Relaxed structures: amorphous Si40As29Se31

A learned potential made each cell by melting and quenching, and DFT then relaxed it at 0 K.

A cell of the glass, with its volume free (As28Se30Si39), relaxed in r2SCAN+rVV10:
97
Lattice="13.8093 0 0 0 13.8093 0 0 0 13.8093" pbc="T T T"
As 9.806 9.166 0.103
Se 12.779 11.91 0.218
Si 6.564 3.343 0.316
Si 1.269 6.674 0.374
Si 9.281 6.9 0.621
As 6.889 6.912 0.814
Si 10.914 13.192 0.811
Se 3.319 7.621 0.882
Se 13.277 8.027 0.931
As 4.94 1.735 1.104
Si 12.162 1.297 1.36
Se 1.301 4.938 1.87
Si 6.693 4.907 2.047
Se 6.083 12.44 2.414
Se 11.142 2.843 2.649
Se 10.287 6.288 2.575
Si 3.041 6.218 2.68
As 0.168 0.379 2.759
As 6.39 8.139 2.926
Si 10.058 13.02 3.034
As 2.261 9.879 3.205
As 8.216 9.734 3.321
Se 4.771 4.845 3.381
Si 8.433 5.426 3.611
Si 7.753 13.348 3.681
Se 7.315 1.781 3.821
Se 11.261 11.216 3.885
Si 10.88 1.128 4.144
Si 13.19 12.452 4.147
Si 6.315 10.94 4.155
Si 2.289 7.754 4.372
Si 4.136 10.138 4.795
As 7.085 6.814 4.949
As 13.01 0.786 5.1
As 0.984 10.904 5.104
Si 9.095 2.174 5.224
Si 8.753 8.47 5.271
Se 9.395 4.406 5.423
Se 0.41 7.042 5.397
Si 12.987 9.094 5.418
Se 10.847 7.503 5.626
Se 7.197 12.403 5.708
As 4.144 7.998 5.836
As 3.197 11.995 5.99
Se 5.391 1.558 7.032
Se 1.686 1.07 7.207
Se 8.688 9.603 7.269
As 9.848 13.197 7.413
Si 9.03 1.653 7.476
Se 12.586 9.665 7.714
Si 10.626 8.486 7.751
Si 3.376 8.74 7.931
As 2.363 10.876 8.007
Si 11.773 0.626 8.189
As 10.949 2.899 8.323
Si 3.584 1.504 8.434
Si 7.004 2.334 8.524
Se 7.098 4.664 8.64
Si 0.154 0.378 8.871
Se 1.869 7.347 8.948
Se 6.084 10.923 8.937
Se 10.392 6.551 9.012
As 5.549 8.559 9.005
Se 3.586 3.495 9.585
Si 3.982 11.529 9.602
Si 10.132 13.627 9.717
As 3.905 13.789 10.163
As 0.446 12.178 10.3
As 10.384 9.87 10.384
Si 10.458 1.975 10.482
As 0.524 2.089 10.459
As 6.783 1.374 10.692
Si 7.637 4.899 10.877
Si 9.252 6.687 11.049
Si 2.459 7.828 11.111
Si 1.776 0.142 11.201
Se 12.469 8.96 11.175
As 4.818 8.213 11.349
Si 10.488 12.061 11.332
Si 4.896 2.775 11.358
Si 8.522 2.834 11.48
Si 12.441 1.397 11.692
Si 3.942 10.401 11.682
As 8.584 8.934 11.754
Si 12.575 12.829 11.896
Se 1.345 5.997 12.007
Se 1.796 9.731 12.261
As 5.704 4.783 12.358
As 10.645 5.79 12.75
As 4.844 13.796 13.016
Si 11.683 7.955 13.063
Se 9.2 12.797 13.099
As 3.3 2.559 13.254
Se 5.223 11.303 13.325
As 2.441 0.253 13.499
Se 13.071 2.606 13.546
Se 8.73 2.686 13.76

A cell of the glass, with its volume free (As30Se32Si41), relaxed in r2SCAN+rVV10:
103
Lattice="13.8974 0 0 0 13.8974 0 0 0 13.8974" pbc="T T T"
As 4.305 13.359 0.31
Se 1.981 6.115 0.445
Si 9.675 7.099 0.421
Si 13.775 7.061 0.413
Si 7.43 12.698 0.522
Se 7.403 7.389 0.632
Si 9.713 12.342 0.564
Si 12.03 5.44 0.731
Si 3.028 1.439 0.904
Se 13.21 3.478 0.903
Si 7.489 9.667 1.017
Si 10.218 0.632 1.241
Si 0.325 10.656 1.304
Si 13.721 0.193 1.746
Se 2.564 11.018 1.693
Si 6.063 1.7 1.838
Se 4.318 3.151 1.792
As 9.732 10.269 1.84
Si 12.079 1.806 1.995
Se 13.568 8.584 2.135
Se 10.46 6.041 2.309
Se 7.667 3.135 2.591
Se 5.835 10.067 2.6
Si 6.706 12.204 2.72
As 1.763 0.895 2.862
As 13.227 12.105 2.934
Si 9.188 1.534 3.184
Si 1.714 12.427 3.305
Se 5.428 0.098 3.43
Se 11.078 2.689 3.855
Se 1.037 5.106 3.92
Se 2.949 8.344 4.126
Se 8.233 11.918 4.42
Se 4.879 5.431 4.874
Si 8.702 0.174 5.088
Si 1.253 7.206 5.137
Se 12.046 9.981 5.196
As 2.016 11.291 5.435
Si 2.857 4.652 5.511
As 11.752 6.02 5.646
Si 4.49 7.573 5.687
As 6.471 8.861 5.792
Si 13.046 8.043 5.895
Se 3.299 2.457 5.951
Si 13.726 4.754 5.99
Se 10.739 13.461 5.988
Se 13.404 2.504 6.241
Se 7.034 1.23 6.314
As 0.172 12.659 6.323
As 4.08 12.059 6.615
As 1.649 5.852 7.168
Si 1.507 2.123 7.31
Si 12.838 10.851 7.259
Se 9.308 9.515 7.48
As 5.214 10.057 7.607
As 8.48 5.604 7.715
Si 7.665 7.894 7.707
As 3.444 8.287 7.717
As 10.076 2.588 7.813
Si 10.813 6.111 7.864
As 1.303 13.813 8.14
As 13.391 8.707 8.154
Si 10.675 0.115 8.287
Se 5.12 4.865 8.255
Si 8.071 1.533 8.359
Si 11.011 8.332 8.464
Si 3.156 12.409 8.8
Se 11.712 11.829 8.93
Se 8.659 13.351 9.16
Si 4.64 6.895 9.259
Se 1.452 3.083 9.373
As 12.295 5.071 9.421
Se 1.862 10.72 9.693
As 4.59 1.675 9.897
As 6.683 7.974 9.935
Si 0.352 1.126 10.009
Si 11.893 1.121 10.08
As 10.712 3.244 10.108
Si 6.275 4.441 10.194
As 8.111 5.92 10.19
As 6.965 2.204 10.344
As 4.792 13.117 10.354
As 3.097 5.832 10.721
Se 10.569 8.467 10.68
Si 11.86 6.638 11.237
Si 1.383 0.559 12.038
Si 2.079 10.964 12.03
As 4.926 4.843 12.126
As 13.729 7.962 12.098
Si 3.222 13.002 12.123
Si 11.468 0.166 12.241
Si 4.374 2.504 12.205
Si 2.117 7.244 12.334
Se 10.358 12.043 12.268
Se 3.341 9.184 12.737
As 10.517 5.454 12.814
As 13.693 11.131 12.895
As 2.056 2.608 12.952
Se 9.918 1.681 13.106
Se 6.864 10.882 13.087
Si 13.564 13.538 13.329
As 6.295 0.779 13.522
Se 10.643 9.073 13.841

A cell of the glass, with its volume free (As28Se30Si39), relaxed in r2SCAN+rVV10:
97
Lattice="13.533 0 0 0 13.533 0 0 0 13.533" pbc="T T T"
Si 4.875 6.548 0.136
As 12.161 9.932 0.307
Se 1.012 10.455 0.287
Si 9.021 2.769 0.521
As 9.261 12.357 0.471
Se 11.287 3.216 0.737
Si 7.075 5.892 0.755
Si 1.198 12.664 0.844
Se 3.297 3.078 0.858
As 8.537 7.794 0.934
Se 3.477 12.616 0.985
Si 12.435 7.768 1.364
As 10.458 6.459 1.726
Se 6.138 10.857 1.704
Se 3.544 7.531 1.75
As 11.01 13.447 1.85
As 6.309 1.009 2.085
Si 7.613 12.558 2.177
Si 11.732 11.208 2.254
Si 4.397 4.012 2.625
Si 7.876 2.7 2.669
Se 0.449 3.632 2.664
As 6.666 4.761 2.827
As 0.73 13.483 3.021
Si 8.228 8.617 3.099
Si 3.127 12.921 3.241
As 0.327 7.821 3.334
Si 3.314 5.896 3.4
Si 9.853 10.338 3.37
Si 1.025 5.428 3.743
As 6.133 9.447 3.654
As 13.489 11.289 3.909
Si 10.413 6.555 4.123
As 5.054 0.569 4.181
As 8.771 12.245 4.209
Se 3.331 10.855 4.309
Se 11.239 4.4 4.363
As 3.847 2.691 4.485
Se 8.505 2.14 4.909
As 8.282 7.147 4.983
Si 12.157 7.821 4.991
As 4.502 6.248 5.456
As 10.855 9.803 5.473
As 7.067 10.923 5.459
Se 0.538 1.003 5.849
As 5.516 3.961 5.831
As 11.908 12.057 5.766
Si 9.932 3.596 6.014
Si 0.708 5.022 6.086
Si 8.635 9.185 6.29
Si 3.477 11.163 6.591
Se 1.2 9.72 6.799
Si 12.847 6.684 6.945
Si 13.422 2.925 6.967
Si 2.889 5.359 6.962
As 3.599 13.492 7.183
Se 11.24 2.443 7.522
Se 9.1 5.185 7.506
Se 4.923 9.931 7.605
Si 13.034 11.077 7.649
As 3.926 3.371 7.651
Si 1.416 0.513 7.909
Se 8.44 12.645 8.001
Si 11.078 6.037 8.335
Se 7.157 2.395 8.394
Si 0.728 7.997 8.371
Se 2.95 7.233 8.481
As 8.148 8.834 8.62
Se 0.959 2.497 8.98
Si 6.794 0.28 9.109
Si 10.276 8.034 9.245
Si 11.845 9.764 9.229
Se 0.31 12.528 9.213
As 4.589 12.879 9.324
Se 5.997 5.757 9.547
Si 5.382 3.302 9.615
Si 8.619 11.002 9.599
Se 12.288 5.046 10.066
Si 4.072 6.424 10.448
As 3.888 1.402 10.482
As 0.143 8.855 10.476
Se 10.713 11.253 10.518
Se 2.643 4.851 11.231
Si 12.4 6.985 11.349
Si 7.188 0.071 11.369
Se 7.156 11.251 11.365
Se 10.878 0.933 11.489
Se 10.217 7.661 11.526
Si 6.058 3.284 11.89
Se 4.547 8.086 11.945
As 5.33 1.046 12.459
As 8.064 4.446 12.63
Si 8.954 0.791 12.708
Si 4.244 4.432 12.847
Se 0.616 0.829 12.931
Se 0.011 6.49 13.282
Si 11.942 1.118 13.502

A cell of the glass, with its volume free (As30Se32Si41), relaxed in r2SCAN+rVV10:
103
Lattice="13.8781 0 0 0 13.8781 0 0 0 13.8781" pbc="T T T"
Se 0.016 9.832 0.048
As 9.763 2.064 0.135
Si 8.238 6.072 0.128
As 2.539 0.794 0.39
Si 0.601 7.636 0.477
As 5.912 8.785 0.489
Si 5.736 12.401 0.648
Se 12.296 6.936 0.767
As 11.735 12.858 0.935
As 0.908 3.326 1.248
Si 12.641 2.19 1.319
Si 8.124 9.017 1.299
Si 7.999 12.468 1.262
Si 9.742 0.127 1.567
As 1.941 12.604 1.554
As 10.885 3.707 1.711
Se 7.349 5.265 2.066
As 9.127 6.987 2.08
Si 4.156 12.118 2.337
Se 4.195 3.501 2.398
Si 2.478 1.912 2.504
Si 1.332 6.982 2.693
As 12.54 0.36 2.899
As 7.985 10.747 2.933
As 0.485 4.795 3.15
Se 4.142 10.003 3.226
As 10.431 10.845 3.274
Se 3.414 6.755 3.713
As 10.22 0.871 3.782
Si 2.772 4.519 3.852
Se 0.417 10.519 4.047
Se 4.815 13.622 3.961
Se 11.857 7.624 4.234
Si 0.301 8.258 4.406
Si 2.614 10.634 4.805
Si 10.163 12.62 4.859
Si 10.487 9.408 5.148
Se 1.291 0.162 5.299
Si 3.23 12.848 5.442
Se 9.639 5.045 5.571
As 12.319 2.515 5.745
Se 8.575 8.387 5.756
Se 3.052 3.689 5.991
Si 11.574 6.114 6.042
As 13.436 4.685 6.204
Se 8.284 12.243 6.195
Se 12.047 12.589 6.156
As 1.089 7.667 6.602
As 3.034 9.202 6.637
Si 1.77 1.883 6.716
Si 11.716 10.42 6.848
Si 10.392 3.316 6.904
Se 8.476 2.079 7.069
Se 5.427 5.898 7.466
As 4.18 12.722 7.639
Si 13.212 8.855 7.712
As 13.534 1.887 7.827
Se 11.467 7.278 7.998
Si 8.507 8.966 8.034
Se 6.292 9.655 7.997
Si 2.516 11.031 8.087
Si 3.174 0.945 8.345
Si 9.241 12.513 8.282
Se 5.212 2.04 8.398
Se 0.465 12.003 8.377
As 13.362 4.238 8.67
Si 10.276 10.467 8.668
Si 9.256 0.843 8.824
Si 6.014 7.587 8.938
Si 4.947 4.256 9.033
As 10.901 4.12 9.09
Se 8.214 7.25 9.538
As 2.769 4.754 9.774
As 7.528 13.344 9.853
Si 13.536 9.139 10.022
Se 10.794 1.898 10.108
Si 1.427 10.693 10.08
Se 4.308 8.216 10.376
Si 2.558 0.98 10.635
Se 11.499 10.169 10.628
Se 6.548 4.306 10.655
Se 13.53 6.977 10.877
As 4.14 13.178 11.283
Se 0.558 0.057 11.37
Si 3.441 6.369 11.434
Si 2.824 3.156 11.546
Se 9.106 13 11.699
Si 2.008 12.174 11.799
As 12.798 3.692 12.03
Si 5.026 3.672 12.31
Se 9.686 5.297 12.441
Si 1.336 6.553 12.411
As 6.588 7.127 12.667
Si 1.053 4.178 12.84
As 5.954 10.714 12.815
Si 8.271 11.357 13.096
As 11.977 1.101 13.212
Si 4.66 0.263 13.419
Se 6.17 1.984 13.39
As 4.649 5.745 13.435
Se 9.561 9.485 13.416
Si 11.618 4.896 13.654
As 2.224 10.825 13.748

A cell of the glass, with its volume free (As28Se30Si39), relaxed in r2SCAN+rVV10:
97
Lattice="13.7194 0 0 0 13.7194 0 0 0 13.7194" pbc="T T T"
Si 6.95 9.426 0.246
Se 4.845 10.311 0.199
As 13.151 4.421 0.488
As 11.204 8.099 0.582
Si 2.709 6.612 0.781
Si 7.269 3.993 1.01
Si 13.054 6.697 1.147
Si 1.779 4.398 1.234
As 3.821 1.192 1.35
Si 12.394 12.175 1.444
Si 2.048 13.315 1.357
Si 6.876 13.284 1.421
Si 9.29 6.991 1.486
Si 13.624 0.47 1.608
As 9.038 2.603 1.74
As 8.751 11.736 1.667
Si 5.178 11.724 2.004
Se 10.518 13.233 2.138
As 7.585 8.454 2.31
Se 3.824 7.356 2.637
Si 12.339 4.051 2.695
Se 5.864 4.682 2.669
Si 11.305 9.134 2.711
As 13.321 10.406 2.724
Si 2.989 11.674 2.837
Si 7.459 1.3 2.995
Si 9.212 9.974 3.248
As 12.721 1.727 3.433
Si 10.099 3.992 3.384
Si 3.546 2.195 3.516
As 13.353 6.148 3.509
Si 3.091 9.347 3.548
As 2.303 4.193 3.566
As 9.331 6.195 3.756
Se 6.346 11.075 3.839
Si 5.787 2.706 3.892
Si 11.418 7.344 4.211
Si 0.799 2.638 4.585
Se 13.181 11.768 4.738
Se 8.296 0.258 4.871
As 1.398 8.668 5.137
As 4.693 9.961 5.19
As 3.375 12.067 5.175
Se 2.431 1.203 5.292
Se 9.292 10.721 5.291
As 9.936 3.653 5.738
Si 1.364 10.94 5.787
Se 6.124 3.076 6.113
Si 8.22 2.114 6.23
Se 11.839 8.146 6.307
As 13.345 3.647 6.428
Si 11.473 2.283 6.906
Se 11.68 13.692 6.915
Se 4.52 6.975 7.136
As 9.522 8.396 7.086
Si 2.373 7.777 7.185
As 0.555 6.361 7.946
Se 7.92 5.77 7.988
Se 1.38 11.39 8.051
Se 0.803 2.604 8.209
Si 8.672 1.816 8.575
As 9.991 6.659 8.869
Si 1.838 9.302 8.88
Se 10.734 2.912 8.978
Si 9.613 9.966 8.984
Si 11.476 13.048 9.149
Si 1.51 4.552 9.18
Si 4.569 6.024 9.247
Se 11.751 10.775 9.179
Se 8.07 11.702 9.162
Se 3.69 3.94 9.307
As 6.813 2.639 9.668
As 13.663 8.025 9.711
Si 9.275 13.598 9.779
As 6.769 5.532 10.037
Se 13.45 0.027 10.146
As 6.842 8.15 10.393
Se 3.484 9.564 10.491
As 9.288 8.246 10.661
Si 3.41 7.293 10.874
Se 0.557 4.71 11.281
Si 1.152 6.927 11.443
Si 7.964 2.625 11.662
As 9.198 0.591 12.127
Se 9.45 4.485 12.082
Si 13.512 13.139 12.336
Si 6.769 7.494 12.649
As 7.077 13.064 12.692
Se 4.487 6.455 12.789
Se 1.988 12.582 12.869
As 8.535 11.006 13.02
Se 12.163 11.412 12.993
Se 6.188 2.781 13.118
Se 12.942 1.37 13.335
Si 8.192 5.753 13.538
Se 2.754 2.811 13.627
As 1.024 8.009 13.634

A cell of the glass, with its volume free (As30Se32Si41), relaxed in r2SCAN+rVV10:
103
Lattice="13.8291 0 0 0 13.8291 0 0 0 13.8291" pbc="T T T"
Si 4.472 5.022 0.043
Se 1.705 0.111 0.251
As 13.639 3.328 0.399
Se 2.995 6.751 0.351
Si 12.594 7.008 0.494
Se 9.11 2.42 0.578
Se 5.269 1.54 0.674
Si 9.314 11.712 0.723
Se 6.618 5.049 0.945
Si 10.872 8.411 1.082
Si 4.222 8.565 1.086
As 7.727 9.901 1.089
Se 3.046 10.544 1.271
As 3.66 3.219 1.427
As 11.375 10.725 1.455
As 8.16 13.407 1.945
As 0.076 6.253 2.325
Se 0.645 8.602 2.347
Se 11.919 0.381 2.413
Si 13.057 2.404 2.592
Si 7.433 11.412 3.022
As 10.033 7.607 3.161
Se 4.908 8.225 3.233
Si 9.792 0.664 3.409
Si 3.922 10.272 3.389
Se 2.65 0.457 3.515
As 9.369 3.088 3.61
Si 10.759 9.875 3.647
Si 11.943 6.217 3.712
Si 11.614 3.849 3.844
Se 5.357 11.954 3.91
Si 1.09 2.074 4.059
Se 5.959 2.388 4.193
As 2.616 3.869 4.625
Si 0.677 9.125 4.562
As 8.957 10.897 4.847
Si 3.85 1.842 4.931
Se 2.33 10.658 4.989
As 12.46 10.195 5.316
As 9.793 13.223 5.434
Si 8.908 3.47 5.922
Si 12.743 6.768 5.874
Se 1.143 7.342 5.868
As 7.371 13.669 5.871
Se 6.836 8.897 5.953
Si 12.242 3.257 6.052
Se 8.97 5.751 6.067
Si 0.169 1.695 6.157
Si 7.006 2.193 6.246
Se 5.051 5.886 6.218
Se 13.573 13.28 6.436
Si 7.013 6.917 6.777
Se 11.55 8.512 6.759
Se 10.493 2.304 7.128
As 2.134 4.358 7.056
Si 3.71 1.204 7.225
Se 12.652 5.072 7.386
Se 3.774 12.733 7.543
As 1.629 2.145 7.943
Si 4.365 4.544 7.917
Se 7.531 12.36 7.901
Si 5.499 2.483 8.014
Se 0.385 10.55 8.715
Si 13.753 12.796 8.661
Se 7.448 7.01 9.031
Si 5.557 12.576 9.015
As 4.182 9.254 9.135
Se 8.694 1.093 9.429
Se 11.687 13.304 9.53
As 3.78 5.77 9.908
Se 11.132 6.559 9.864
Si 6.565 1.739 9.957
Si 5.442 7.439 9.993
As 6.022 10.564 10.118
Si 3.43 1.17 10.151
Se 10.555 9.957 10.316
As 1.563 13.441 10.388
As 12.139 2.987 10.465
Si 9.757 2.574 10.824
Si 1.282 11.042 10.769
As 5.355 0.033 11.023
Se 8.601 4.547 10.985
As 2.938 9.39 11.334
Si 11.444 11.811 11.284
Si 12.148 5.189 11.398
Se 0.479 5.926 11.439
As 2.509 2.93 11.481
Si 6.675 3.395 11.529
Si 11.292 8.135 11.509
Si 4.477 4.314 11.623
Se 6.347 7.522 12.137
As 4.654 11.044 12.146
As 13.601 8.03 12.414
As 9.519 12.725 12.38
Si 0.237 13.704 12.37
As 12.488 1.762 12.639
As 13.432 11.403 12.559
Si 10.067 1.205 12.707
As 9.653 7.479 13.074
Si 5.811 9.391 13.424
As 11.024 5.428 13.523
Si 2.005 2.384 13.744
Si 6.933 2.974 13.792
